Relaxed point defects in Li4Mg2GeSi3Te4S8 (P1)

Each is one defect in a periodic cell, named by the atoms that it adds and removes. Nearby atoms may have rearranged, and its site needn't be the most stable one. Unless it was free, the lattice is the bulk crystal's, which may come from another functional.

One interstitial S atom (Ge3Li12Mg6S25Si9Te12, charge -2), loosely relaxed in r2SCAN:
67
Lattice="-8.3971 -6.4899 0.0004 -2.5108 3.2492 -12.249 3.3282 -12.9833 0.0034" pbc="T T T"
S -4.192 -5.631 -12.178
S -2.493 0.664 -12.063
Mg -6.06 -10.152 -11.983
Ge -7.003 -13.127 -10.625
Te -1.163 -5.982 -10.386
S -3.278 -2.347 -10.385
S -6.771 -15.322 -10.269
S -5.084 -8.521 -10.269
Ge -5.151 -6.322 -10.336
Te -7.668 -5.622 -10.264
Li -0.951 -2.954 -10.32
Ge -3.677 -0.118 -10.338
Li -2.782 -9.309 -10.204
Li -7.631 -2.657 -10.141
Te -2.939 -12.306 -10.025
Te -5.95 -11.33 -9.213
S -6.083 -2.544 -8.163
S -8.449 -8.637 -8.11
Si -8.577 -6.499 -8.061
Li -3.807 -2.879 -8.087
Te -2.582 0.735 -8.08
Li 0.709 -9.266 -8.01
S -1.734 -8.819 -8.038
Li -6.038 -8.698 -7.977
Si -1.769 -6.688 -8.047
Te -4.127 -5.713 -7.981
Si -3.347 -13.517 -7.755
S -5.299 -13.836 -7.213
Mg -4.429 -16.074 -6.364
S -0.681 -5.905 -6.425
S -7.616 -5.654 -6.405
S -2.267 -12.448 -6.265
Mg -0.88 -3.475 -6.16
Mg -2.694 -10.073 -6.11
S -4.973 -9.208 -5.859
S -3.138 -2.631 -5.753
S 1.484 -9.323 -5.694
S -3.022 -15.744 -4.252
Li -8.084 -6.776 -4.296
Si -6.012 -9.887 -4.172
S -8.039 -9.237 -4.179
Li -1.302 -6.87 -4.222
Si -4.313 -3.369 -4.178
Li -3.002 -13.292 -4.103
Te -5.825 -12.425 -4.133
Te -4.13 -5.921 -4.14
Te 0.804 -12.446 -3.975
Si 0.459 -9.94 -4.026
S -1.579 -9.329 -4.016
Li -4.196 -16.672 -2.343
S -7.282 -6.1 -2.076
S -0.498 -5.919 -2.07
Li -0.521 -3.466 -1.978
Si -6.864 -13.07 -1.903
Te -5.056 -9.151 -1.946
Te 1.575 -9.139 -1.907
Si -5.218 -6.606 -1.941
Te -3.348 -2.722 -1.911
Si -0.224 -13.174 -1.795
S -2.266 -12.605 -1.811
Li -2.367 -10.155 -1.845
S -3.573 -15.798 -0.285
S -4.244 -5.858 -0.251
S -5.805 -12.402 -0.227
S 0.823 -12.463 -0.131
Mg -1.875 -6.5 -0.099
Mg -0.159 -0.198 -0.002

One interstitial Te atom (Ge3Li12Mg6S24Si9Te13, charge -2), relaxed in r2SCAN:
67
Lattice="-8.3971 -6.4899 0.0004 -2.5108 3.2492 -12.249 3.3282 -12.9833 0.0034" pbc="T T T"
S -4.171 -5.587 -12.225
S -2.521 0.54 -12.089
S -4.814 -8.621 -10.803
Ge -5.141 -6.463 -10.47
S -6.772 -15.446 -10.411
Ge -6.536 -13.008 -10.445
Li -2.46 -9.01 -10.402
Te -0.933 -5.856 -10.3
Te -7.67 -5.767 -10.292
Li -7.783 -2.848 -10.299
Ge -3.624 -0.186 -10.313
Li -1.038 -3.06 -10.236
S -3.387 -2.422 -10.237
Te -2.736 -12.195 -10.113
Te -5.335 -10.453 -8.824
Li 0.745 -9.317 -8.234
S -1.644 -8.768 -8.115
S -8.457 -8.718 -8.094
Si -8.603 -6.609 -8.086
Si -1.728 -6.645 -8.107
Te -4.223 -5.951 -8.057
Li -4.265 -3.048 -8.058
S -6.57 -2.407 -8.136
Te -2.561 0.722 -8.075
Si -3.439 -13.263 -7.857
Te -5.827 -12.81 -7.366
Li -6.159 -8.18 -7.305
Mg -2.847 -10.05 -6.371
S -7.523 -5.924 -6.399
S -0.832 -5.836 -6.372
S -2.268 -12.423 -6.313
Mg -7.654 -3.475 -6.213
Mg -0.971 -3.426 -6.128
S -6.65 -15.701 -5.921
S -3.268 -2.624 -5.868
S -4.901 -9.013 -5.487
S -1.402 -9.272 -4.331
S -3.047 -15.755 -4.237
Li -3.052 -13.299 -4.22
Te 0.931 -12.359 -4.199
Si 0.641 -9.828 -4.246
Li -8.103 -6.837 -4.205
Li -1.323 -6.836 -4.209
Si -4.321 -3.341 -4.199
S -8.084 -9.269 -4.101
Te -4.098 -5.876 -4.145
Te -5.857 -12.404 -3.993
Si -6.036 -9.863 -3.974
Li -4.108 -16.609 -2.214
S -2.167 -12.379 -2.162
Li -2.204 -9.932 -2.08
S -7.243 -6.064 -2.095
Si -0.153 -13.042 -2.023
Te 1.599 -9.132 -2.001
S -0.561 -5.961 -2.023
Li -0.643 -3.533 -1.981
Te -3.34 -2.588 -2
Si -5.188 -6.569 -1.934
Si -6.919 -13.061 -1.808
Te -5.032 -9.114 -1.777
S 0.937 -12.384 -0.374
S -3.431 -15.545 -0.329
S -4.231 -5.736 -0.269
Mg -3.557 -13.198 -0.235
S -5.893 -12.359 -0.131
Mg -0.114 -0.284 -0.06
Mg -1.914 -6.475 -0.035

One interstitial Te atom (Ge3Li12Mg6S24Si9Te13, charge -1, atomic moments summing to 0.6 μB), relaxed in r2SCAN:
67
Lattice="-8.3971 -6.4899 0.0004 -2.5108 3.2492 -12.249 3.3282 -12.9833 0.0034" pbc="T T T"
S -4.154 -5.493 -12.225
S -2.48 0.57 -12.064
S -4.691 -8.465 -10.935
Ge -5.139 -6.35 -10.471
Ge -6.814 -13.145 -10.396
S -6.826 -15.457 -10.334
Li -2.459 -9.196 -10.338
Te -1.051 -5.862 -10.311
Te -7.701 -5.788 -10.313
Li -1.006 -2.983 -10.282
Li -7.793 -2.884 -10.317
Ge -3.576 -0.154 -10.289
Te -2.682 -12.196 -10.192
S -3.382 -2.382 -10.245
Te -5.417 -10.242 -9.166
S -6.634 -2.356 -8.158
Li 0.694 -9.353 -8.117
S -1.685 -8.765 -8.068
S -8.529 -8.694 -8.075
Si -8.621 -6.585 -8.068
Si -1.789 -6.641 -8.066
Li -4.3 -2.981 -8.061
Si -3.488 -13.209 -7.964
Te -4.259 -5.907 -8.039
Te -2.586 0.74 -8.029
Te -5.925 -12.698 -7.667
Li -6.2 -8.2 -7.373
S -7.52 -5.882 -6.411
S -0.842 -5.825 -6.373
S -2.399 -12.414 -6.346
Mg -2.708 -10 -6.191
Mg -7.661 -3.433 -6.188
Mg -1.003 -3.408 -6.103
S -6.653 -15.656 -5.88
S -3.303 -2.624 -5.857
S -4.902 -9.086 -5.623
S -3.05 -15.783 -4.18
Li -3.033 -13.335 -4.207
Te 0.909 -12.396 -4.2
Si 0.687 -9.864 -4.207
S -1.359 -9.284 -4.197
Li -8.089 -6.81 -4.211
Li -1.323 -6.835 -4.201
Si -4.323 -3.369 -4.186
Te -5.804 -12.389 -4.088
S -8.044 -9.245 -4.13
Te -4.101 -5.906 -4.146
Si -6.001 -9.858 -4.039
Li -4.034 -16.635 -2.107
S -2.191 -12.523 -2.092
S -7.236 -6.078 -2.075
S -0.482 -5.929 -2.063
Si -0.15 -13.093 -2.004
Li -2.19 -10.045 -1.972
Te 1.672 -9.141 -1.989
Li -0.544 -3.505 -1.992
Te -3.288 -2.635 -2.001
Si -6.856 -13.084 -1.897
Si -5.179 -6.593 -1.935
Te -5 -9.138 -1.829
S 0.929 -12.384 -0.363
S -4.234 -5.756 -0.266
S -5.819 -12.421 -0.208
S -3.336 -15.727 -0.083
Mg -3.517 -13.331 -0.056
Mg -1.882 -6.387 -0.083
Mg -0.132 -0.271 -0.072

One interstitial Li atom (Ge3Li13Mg6S24Si9Te12, charge +1), loosely relaxed in r2SCAN:
67
Lattice="-8.3971 -6.4899 0.0004 -2.5108 3.2492 -12.249 3.3282 -12.9833 0.0034" pbc="T T T"
S -4.317 -5.795 -12.164
S -5.859 -12.288 -12.108
S -2.485 0.67 -12.099
Te -2.715 -12.339 -10.357
Te -7.736 -5.806 -10.36
Li -7.788 -2.865 -10.36
Li -1.069 -2.702 -10.366
S -6.852 -15.315 -10.316
Ge -6.875 -13.089 -10.339
Li -2.812 -9.514 -10.273
S -5.145 -8.844 -10.313
Ge -5.273 -6.62 -10.322
Te -0.929 -5.661 -10.254
S -3.458 -2.351 -10.301
Ge -3.551 -0.116 -10.341
S -8.498 -8.727 -8.157
S -1.787 -8.735 -8.18
S -6.813 -2.267 -8.159
Si -3.53 -13.125 -8.088
Te -5.925 -12.302 -8.054
Li -6.135 -9.38 -8.122
Li 0.579 -9.391 -8.142
Si -8.563 -6.601 -8.09
Si -1.853 -6.615 -8.073
Te -4.25 -5.791 -8.084
Li -4.44 -2.87 -8.115
Te -2.577 0.687 -8.063
S -2.538 -12.296 -6.441
S -7.563 -5.797 -6.439
S -0.878 -5.821 -6.406
Mg -4.459 -16.357 -6.173
Mg -2.773 -9.867 -6.191
Mg -1.083 -3.381 -6.189
S -6.772 -15.565 -5.968
S -5.069 -9.046 -5.948
S -3.373 -2.562 -5.945
Li -3.081 -13.246 -4.252
Si -6.092 -9.771 -4.272
Si 0.622 -9.801 -4.289
Li -8.075 -6.767 -4.263
Si -4.383 -3.302 -4.271
S -3.1 -15.695 -4.204
Te -5.873 -12.303 -4.211
Te 0.844 -12.33 -4.175
S -8.144 -9.21 -4.214
S -1.421 -9.217 -4.2
Li -1.416 -6.761 -4.232
Te -4.192 -5.839 -4.198
S -2.26 -12.43 -2.056
Li -2.417 -9.982 -2.099
Te 1.778 -9.048 -2.134
S -7.285 -5.952 -2.076
S -0.566 -5.968 -2.063
Li -3.827 -16.514 -2.016
Si -0.236 -13.064 -2.008
Si -6.91 -12.995 -2.004
Te -5.096 -9.087 -2.042
Si -5.239 -6.548 -1.996
Li -0.566 -3.501 -2.022
Te -3.371 -2.603 -2.044
S -5.9 -12.325 -0.307
S -4.23 -5.827 -0.31
S 0.781 -12.437 -0.247
Mg -3.598 -13.127 -0.083
Li 0.302 -10.118 -0.095
Mg -1.914 -6.589 -0.079
Mg -0.169 -0.169 -0.087

One interstitial Mg atom (Ge3Li12Mg7S24Si9Te12, charge +2), loosely relaxed in r2SCAN:
67
Lattice="-8.3971 -6.4899 0.0004 -2.5108 3.2492 -12.249 3.3282 -12.9833 0.0034" pbc="T T T"
S -4.313 -5.834 -12.157
S -5.879 -12.337 -12.068
S -2.511 0.655 -12.055
Te -2.756 -12.382 -10.402
S -6.893 -15.344 -10.255
Ge -6.915 -13.121 -10.305
S -5.177 -8.883 -10.284
Ge -5.328 -6.671 -10.286
Te -7.777 -5.829 -10.331
Li -7.822 -2.886 -10.306
Li -1.087 -2.7 -10.324
S -3.48 -2.366 -10.263
Ge -3.59 -0.128 -10.306
Li -2.836 -9.558 -10.22
Te -0.95 -5.667 -10.197
Si -3.608 -13.118 -8.138
Li -6.172 -9.412 -8.078
Li 0.536 -9.422 -8.084
S -8.522 -8.727 -8.114
S -1.821 -8.74 -8.133
Si -1.91 -6.623 -8.05
Te -4.316 -5.801 -8.061
Li -4.474 -2.909 -8.107
S -6.832 -2.258 -8.114
Te -6.011 -12.322 -8.012
Si -8.608 -6.603 -8.05
Te -2.623 0.677 -8.022
S -2.64 -12.21 -6.519
S -7.612 -5.764 -6.413
S -0.937 -5.801 -6.395
Mg -2.869 -9.82 -6.175
Mg -1.111 -3.36 -6.155
Mg -4.501 -16.319 -6.12
S -6.847 -15.569 -5.884
S -5.15 -9.023 -5.88
S -3.445 -2.6 -5.865
Li -1.729 -13.741 -5.028
Si -6.173 -9.853 -4.254
Li -8.026 -6.794 -4.251
S -3.087 -15.668 -4.167
Si 0.588 -9.837 -4.21
S -8.203 -9.232 -4.155
Li -1.401 -6.731 -4.214
Te -4.203 -5.933 -4.174
Si -4.428 -3.416 -4.184
Te 0.822 -12.38 -4.114
Te -5.772 -12.339 -4.148
S -1.485 -9.226 -4.138
Mg -2.555 -10.068 -2.071
Te 1.742 -9.055 -2.093
Li -3.853 -16.512 -1.994
Si -6.914 -12.987 -1.989
S -2.307 -12.509 -2.034
Te -5.226 -9.112 -1.989
S -7.302 -5.969 -2.033
S -0.578 -5.982 -2.046
Li -0.611 -3.523 -1.965
Te -3.402 -2.636 -1.979
Si -0.257 -13.088 -1.922
Si -5.257 -6.548 -1.946
S -5.924 -12.343 -0.266
S -4.24 -5.86 -0.262
S 0.76 -12.432 -0.187
Mg -1.909 -6.582 -0.054
Mg -3.651 -13.195 -0.034
Li 0.336 -10.113 -0.011
Mg -0.192 -0.184 -0.032

One interstitial Mg atom (Ge3Li12Mg7S24Si9Te12, charge +1, atomic moments summing to 0.6 μB), loosely relaxed in r2SCAN:
67
Lattice="-8.3971 -6.4899 0.0004 -2.5108 3.2492 -12.249 3.3282 -12.9833 0.0034" pbc="T T T"
S -5.923 -12.351 -12.083
S -2.561 0.647 -12.088
Te -2.755 -12.368 -10.385
Ge -6.946 -13.119 -10.303
S -5.189 -8.932 -10.273
Ge -5.233 -6.635 -10.272
Te -7.8 -5.824 -10.301
Li -7.825 -2.941 -10.286
Li -1.074 -2.678 -10.329
S -3.481 -2.394 -10.299
Ge -3.599 -0.156 -10.323
S -6.891 -15.347 -10.248
Li -2.868 -9.525 -10.199
Te -0.983 -5.668 -10.159
Si -3.604 -13.132 -8.135
Li -6.193 -9.393 -8.107
Li 0.523 -9.448 -8.094
S -8.553 -8.727 -8.098
S -1.804 -8.707 -8.122
Si -8.627 -6.595 -8.065
Li -4.425 -2.965 -8.097
S -6.795 -2.27 -8.117
Te -6.003 -12.338 -8.015
Si -1.926 -6.58 -7.96
Te -2.669 0.64 -8.019
Te -4.292 -5.811 -7.812
S -2.676 -12.222 -6.491
S -7.657 -5.774 -6.393
S -0.812 -5.799 -6.36
Mg -2.881 -9.819 -6.222
Mg -4.486 -16.334 -6.141
Mg -1.119 -3.376 -6.143
S -6.826 -15.574 -5.915
S -5.16 -9.02 -5.895
S -3.437 -2.553 -5.826
Li -1.771 -13.716 -4.951
Si -6.171 -9.83 -4.253
S -3.099 -15.688 -4.168
Te -5.75 -12.312 -4.152
Si 0.6 -9.824 -4.237
S -8.204 -9.214 -4.156
S -1.474 -9.228 -4.206
Li -8.021 -6.786 -4.229
Li -1.415 -6.729 -4.226
Te -4.224 -5.941 -4.165
Si -4.43 -3.416 -4.18
Te 0.838 -12.369 -4.11
S -2.311 -12.533 -2.065
Mg -2.538 -10.074 -2.145
Te 1.758 -9.04 -2.123
S -0.558 -5.942 -2.088
Li -3.878 -16.522 -2
Si -6.905 -12.971 -2.009
Te -5.215 -9.115 -1.988
S -7.299 -5.976 -2.007
Li -0.636 -3.506 -1.988
Te -3.413 -2.636 -1.967
Si -0.256 -13.083 -1.924
Si -5.247 -6.547 -1.914
S -5.916 -12.348 -0.282
S 0.753 -12.424 -0.186
S -4.224 -5.861 -0.235
S -1.763 -9.059 -0.111
Mg -1.886 -6.624 -0.115
Mg -3.632 -13.192 -0.011
Li 0.328 -10.085 -0.042
Mg -0.199 -0.192 -0.013

One interstitial Si atom (Ge3Li12Mg6S24Si10Te12, charge +4), loosely relaxed in r2SCAN:
67
Lattice="-8.3971 -6.4899 0.0004 -2.5108 3.2492 -12.249 3.3282 -12.9833 0.0034" pbc="T T T"
S -2.358 0.523 -12.196
S -4.122 -5.799 -12.073
S -5.847 -12.289 -12.041
Te -2.644 -12.381 -10.414
Te -1.005 -5.914 -10.367
Li -7.755 -2.465 -10.364
Ge -6.906 -13.091 -10.277
Li -2.682 -9.429 -10.319
S -5.105 -8.875 -10.251
Ge -5.03 -6.678 -10.312
S -3.402 -2.481 -10.253
S -6.799 -15.335 -10.244
Te -7.578 -5.705 -10.243
Ge -3.542 -0.291 -10.194
Li -1.102 -3.146 -10.133
S -6.759 -2.276 -8.158
Si -3.481 -13.134 -8.087
S -8.432 -8.814 -8.139
S -1.771 -8.791 -8.128
Si -1.821 -6.67 -8.085
Te -5.865 -12.278 -8.031
Li -6.017 -9.356 -8.008
Li 0.61 -9.313 -8.043
Si -8.646 -6.731 -8.019
Te -4.246 -5.848 -7.992
Li -4.423 -2.939 -8.029
Te -2.588 0.658 -8.002
S -7.511 -5.801 -6.559
S -0.8 -5.843 -6.458
S -2.472 -12.321 -6.45
Mg -4.434 -16.337 -6.17
Mg -1.092 -3.44 -6.163
Mg -2.686 -9.91 -6.128
S -6.705 -15.503 -5.877
S -3.35 -2.572 -5.881
S -4.992 -9.059 -5.777
Li -2.914 -13.32 -4.278
Si -6.157 -9.893 -4.286
Li -1.366 -6.783 -4.287
Li -7.965 -6.716 -4.309
S -3.098 -15.744 -4.178
Te -5.844 -12.38 -4.157
Si 0.684 -9.75 -4.211
S -8.129 -9.18 -4.196
Te -4.163 -5.883 -4.192
Si -4.38 -3.324 -4.226
Te 0.964 -12.278 -4.147
S -1.371 -9.21 -4.144
Li -0.784 -3.492 -2.195
S -2.183 -12.458 -2.077
Te -4.903 -9.056 -2.082
S -7.256 -5.952 -2.065
S -0.651 -5.897 -2.056
Li -3.906 -16.444 -1.977
Si -0.135 -13.076 -1.994
Si 1.356 -6.489 -2.043
Si -5.211 -6.415 -1.956
Te -3.399 -2.622 -1.991
Li -1.655 -10.139 -1.924
Te 1.662 -9.001 -1.921
S 0.862 -12.394 -0.277
S -4.188 -5.817 -0.261
S -5.995 -12.135 -0.179
Mg -3.373 -13.143 -0.054
Mg 3.199 -13.01 -0.057
Si -6.23 -9.966 -0.065
Mg -1.907 -6.65 -0.05

One interstitial Si atom (Ge3Li12Mg6S24Si10Te12, charge +3, atomic moments summing to 0.6 μB), loosely relaxed in r2SCAN:
67
Lattice="-8.3971 -6.4899 0.0004 -2.5108 3.2492 -12.249 3.3282 -12.9833 0.0034" pbc="T T T"
S -5.946 -12.276 -12.076
S -4.138 -5.811 -12.082
Te -1.021 -5.895 -10.353
Li -7.691 -2.331 -10.367
S -6.761 -15.347 -10.279
Ge -6.933 -13.107 -10.286
Te -2.815 -12.375 -10.284
Li -2.685 -9.472 -10.296
Ge -5.059 -6.665 -10.307
Te -7.592 -5.708 -10.28
S -5.094 -8.87 -10.235
Li -1.192 -3.087 -10.158
S -3.488 -2.46 -10.2
Ge -3.615 -0.207 -10.213
S -8.475 -8.788 -8.169
Li 0.66 -9.388 -8.062
S -1.726 -8.786 -8.131
Si -1.833 -6.666 -8.08
S -6.817 -2.275 -8.09
Si -3.581 -13.132 -8.01
Te -5.994 -12.319 -7.986
Li -6.079 -9.399 -8.04
Si -8.728 -6.699 -8.024
Te -4.249 -5.845 -7.993
Li -4.457 -2.879 -8.002
Te -2.665 0.629 -7.885
S -7.508 -5.815 -6.589
S -2.556 -12.324 -6.373
S -0.858 -5.827 -6.43
Mg -2.68 -9.904 -6.154
Mg -1.095 -3.415 -6.192
Mg -4.443 -16.374 -6.126
S -6.704 -15.511 -5.854
S -4.986 -9.056 -5.851
S -3.347 -2.541 -5.852
Si -6.104 -9.879 -4.317
Li -1.355 -6.791 -4.267
Li -7.958 -6.73 -4.342
Li -2.917 -13.316 -4.201
Te -5.814 -12.378 -4.163
Si 0.68 -9.76 -4.195
S -8.086 -9.189 -4.235
S -1.375 -9.219 -4.152
Te -4.116 -5.861 -4.215
Si -4.359 -3.311 -4.198
S -3.083 -15.746 -4.146
Te 0.967 -12.29 -4.106
Te -4.744 -9.044 -2.189
Li -0.729 -3.515 -2.247
S -7.204 -5.971 -2.109
Li -3.925 -16.483 -1.98
Si -7.009 -12.98 -2.044
S -2.14 -12.468 -2.011
Si -5.159 -6.424 -1.991
S -0.627 -5.924 -2.046
Te -3.356 -2.629 -1.963
Si -0.089 -13.084 -1.933
Li -1.739 -10.122 -1.943
Te 1.673 -9.011 -1.923
S -4.158 -5.828 -0.287
S 0.945 -12.456 -0.221
S -5.947 -12.116 -0.217
Si -6.138 -9.923 -0.196
S 0.315 -2.715 -0.191
Mg -0.033 -0.132 -0.096
Mg -3.403 -13.133 -0.021
Mg -1.872 -6.645 -0.003

One interstitial Ge atom (Ge4Li12Mg6S24Si9Te12, charge +4), loosely relaxed in r2SCAN:
67
Lattice="-8.3971 -6.4899 0.0004 -2.5108 3.2492 -12.249 3.3282 -12.9833 0.0034" pbc="T T T"
S -5.839 -12.443 -12.159
S -4.173 -5.81 -12.012
S -2.466 0.667 -12.041
Li -2.746 -8.875 -10.353
Te -0.993 -5.902 -10.38
Ge -5.242 -6.611 -10.254
Te -7.737 -5.925 -10.343
Li -1.027 -2.945 -10.297
Ge -3.355 -0.201 -10.264
S -6.803 -15.46 -10.225
Ge -6.948 -13.267 -10.179
S -5.122 -8.853 -10.225
S -3.449 -2.397 -10.222
Te -2.544 -12.156 -10.138
Li -7.833 -3.154 -10.126
S -8.495 -8.802 -8.106
S -1.769 -8.778 -8.124
Si -8.541 -6.681 -8.057
Si -1.82 -6.653 -8.051
S -6.776 -2.33 -8.115
Si -3.651 -13.231 -7.976
Te -5.99 -12.331 -7.978
Li 0.574 -9.43 -8.004
Li -6.113 -9.322 -8.028
Te -4.209 -5.807 -7.999
Li -4.366 -2.891 -7.994
Te -2.563 0.635 -7.953
S -2.519 -12.315 -6.503
S -7.518 -5.854 -6.433
S -0.806 -5.84 -6.419
Mg -2.767 -9.865 -6.141
Mg -7.825 -3.452 -6.141
Mg -1.019 -3.428 -6.109
S -6.75 -15.556 -5.855
S -5.04 -9.042 -5.857
S -3.331 -2.585 -5.772
Li -2.992 -13.236 -4.26
Li -8.057 -6.8 -4.26
Si -4.489 -3.426 -4.276
S -3.134 -15.705 -4.164
Te 0.858 -12.372 -4.175
Si -6.046 -9.78 -4.189
Si 0.616 -9.818 -4.203
S -1.431 -9.263 -4.154
Li -1.254 -6.834 -4.246
Te -5.783 -12.312 -4.12
S -8.099 -9.227 -4.121
Te -4.172 -5.914 -4.135
Li -4.198 -16.507 -2.161
Te -3.175 -2.561 -2.136
Si -6.873 -13.091 -1.955
S -2.247 -12.472 -2.034
Te 1.587 -9.131 -1.962
Si -5.346 -6.531 -2.008
S -0.522 -5.984 -2.043
S -7.353 -5.928 -2.019
Si -0.198 -12.92 -1.95
Li -2.217 -9.978 -1.946
Te -5.059 -9.047 -1.904
Li 0.009 -3.666 -1.899
S -5.872 -12.399 -0.247
S 0.818 -12.366 -0.237
S -4.302 -5.75 -0.153
Ge -1.19 -16.44 -0.035
Mg -3.537 -13.031 -0.027
Mg -1.739 -6.661 -0.029
Mg -0.218 -0.18 -0.02

One interstitial Ge atom (Ge4Li12Mg6S24Si9Te12, charge +2), loosely relaxed in r2SCAN:
67
Lattice="-8.3971 -6.4899 0.0004 -2.5108 3.2492 -12.249 3.3282 -12.9833 0.0034" pbc="T T T"
Ge -4.059 -13.444 -12.195
S -6.203 -12.084 -12.142
S -2.426 0.687 -12.063
S -4.075 -5.943 -11.992
S -6.717 -15.279 -10.312
Li -2.755 -9.01 -10.343
Te -7.715 -5.891 -10.3
Te -1.047 -5.832 -10.318
Li -1.045 -2.891 -10.294
S -3.445 -2.373 -10.252
Ge -3.418 -0.158 -10.31
Ge -6.981 -13.067 -10.239
S -5.147 -8.846 -10.189
Ge -5.218 -6.61 -10.231
Li -7.743 -3.103 -10.216
Te -2.537 -12.09 -10.15
Li 0.638 -9.358 -8.106
S -8.515 -8.79 -8.083
S -1.749 -8.744 -8.128
S -6.759 -2.283 -8.137
Si -3.56 -13.159 -8.022
Te -5.938 -12.296 -7.996
Li -6.139 -9.363 -8.014
Si -8.546 -6.668 -8.032
Si -1.845 -6.619 -8.03
Te -4.245 -5.801 -7.958
Li -4.365 -2.882 -8.015
Te -2.555 0.67 -8.008
S -2.527 -12.332 -6.417
S -7.547 -5.843 -6.391
S -0.8 -5.82 -6.409
Mg -2.749 -9.892 -6.171
Mg -7.766 -3.419 -6.145
Mg -1.051 -3.41 -6.083
S -6.733 -15.604 -5.89
S -5.032 -9.075 -5.877
S -3.355 -2.603 -5.784
Li -1.323 -6.828 -4.264
Li -3.042 -13.265 -4.207
Te -5.831 -12.396 -4.196
Si -6.043 -9.86 -4.227
Si 0.627 -9.831 -4.223
S -1.419 -9.264 -4.187
Li -7.994 -6.778 -4.164
Si -4.43 -3.399 -4.191
S -3.117 -15.735 -4.13
Te 0.88 -12.376 -4.135
S -8.081 -9.237 -4.131
Te -4.135 -5.912 -4.138
Li -4.165 -16.494 -2.073
S -0.55 -6.007 -2.083
Si -6.897 -13.07 -1.993
S -2.233 -12.444 -2.013
Li -2.205 -9.979 -1.977
Te -5.032 -9.206 -1.993
Te 1.593 -9.121 -1.987
Si -5.161 -6.699 -1.966
Te -3.249 -2.581 -2.02
Si -0.19 -12.977 -1.917
S -7.151 -5.943 -1.947
Li -0.285 -3.62 -1.934
S -5.973 -12.275 -0.29
S 0.862 -12.35 -0.235
S -4.051 -6.281 -0.199
Mg -3.627 -12.874 -0.019
Mg -1.652 -6.788 -0.046
Mg -0.153 -0.151 -0.026

One interstitial Ge atom (Ge4Li12Mg6S24Si9Te12, charge +3, atomic moments summing to 0.7 μB), loosely relaxed in r2SCAN:
67
Lattice="-8.3971 -6.4899 0.0004 -2.5108 3.2492 -12.249 3.3282 -12.9833 0.0034" pbc="T T T"
Ge -3.763 -13.257 -12.237
S -6.001 -12.336 -12.142
S -4.147 -5.851 -12.016
S -2.43 0.67 -12.049
Li -2.734 -8.906 -10.356
Ge -5.231 -6.621 -10.256
Te -7.724 -5.916 -10.325
Te -1.013 -5.87 -10.341
Li -1.049 -2.917 -10.296
Ge -3.379 -0.17 -10.279
S -6.792 -15.4 -10.239
Ge -6.96 -13.196 -10.202
S -5.12 -8.86 -10.223
S -3.465 -2.376 -10.245
Te -2.495 -12.058 -10.065
Li -7.822 -3.141 -10.145
S -8.489 -8.796 -8.102
S -1.769 -8.764 -8.116
S -6.766 -2.287 -8.13
Si -3.59 -13.175 -7.972
Te -5.955 -12.303 -7.994
Li 0.586 -9.411 -8.032
Li -6.111 -9.344 -8.033
Si -8.532 -6.674 -8.043
Si -1.833 -6.639 -8.037
Te -4.231 -5.814 -7.992
Li -4.379 -2.906 -8.031
Te -2.546 0.644 -7.97
S -2.532 -12.323 -6.403
S -7.52 -5.839 -6.415
S -0.806 -5.833 -6.41
Mg -2.76 -9.875 -6.137
Mg -7.788 -3.422 -6.144
Mg -1.036 -3.421 -6.115
S -6.734 -15.559 -5.875
S -5.043 -9.063 -5.867
S -3.349 -2.603 -5.83
Si -4.444 -3.404 -4.259
Li -3.043 -13.257 -4.204
Te 0.869 -12.352 -4.171
Si -6.053 -9.823 -4.208
Si 0.627 -9.805 -4.216
S -1.42 -9.246 -4.163
Li -8.048 -6.801 -4.239
Li -1.289 -6.815 -4.239
S -3.113 -15.722 -4.142
Te -5.82 -12.356 -4.144
S -8.099 -9.238 -4.138
Te -4.144 -5.908 -4.133
Te -3.15 -2.539 -2.154
Li -4.188 -16.533 -2.13
Si -6.891 -13.08 -1.957
S -2.232 -12.473 -2.015
Li -2.216 -9.989 -1.963
Te -5.047 -9.129 -1.954
Te 1.592 -9.124 -1.971
Si -5.282 -6.618 -2.001
S -7.286 -5.965 -2.014
S -0.542 -5.99 -2.039
Si -0.179 -12.938 -1.949
Li -0.187 -3.628 -1.93
S -5.899 -12.369 -0.252
S 0.85 -12.353 -0.246
S -4.241 -5.998 -0.182
Mg -3.567 -13.025 -0.02
Mg -1.765 -6.7 -0.037
Mg -0.183 -0.174 -0.023
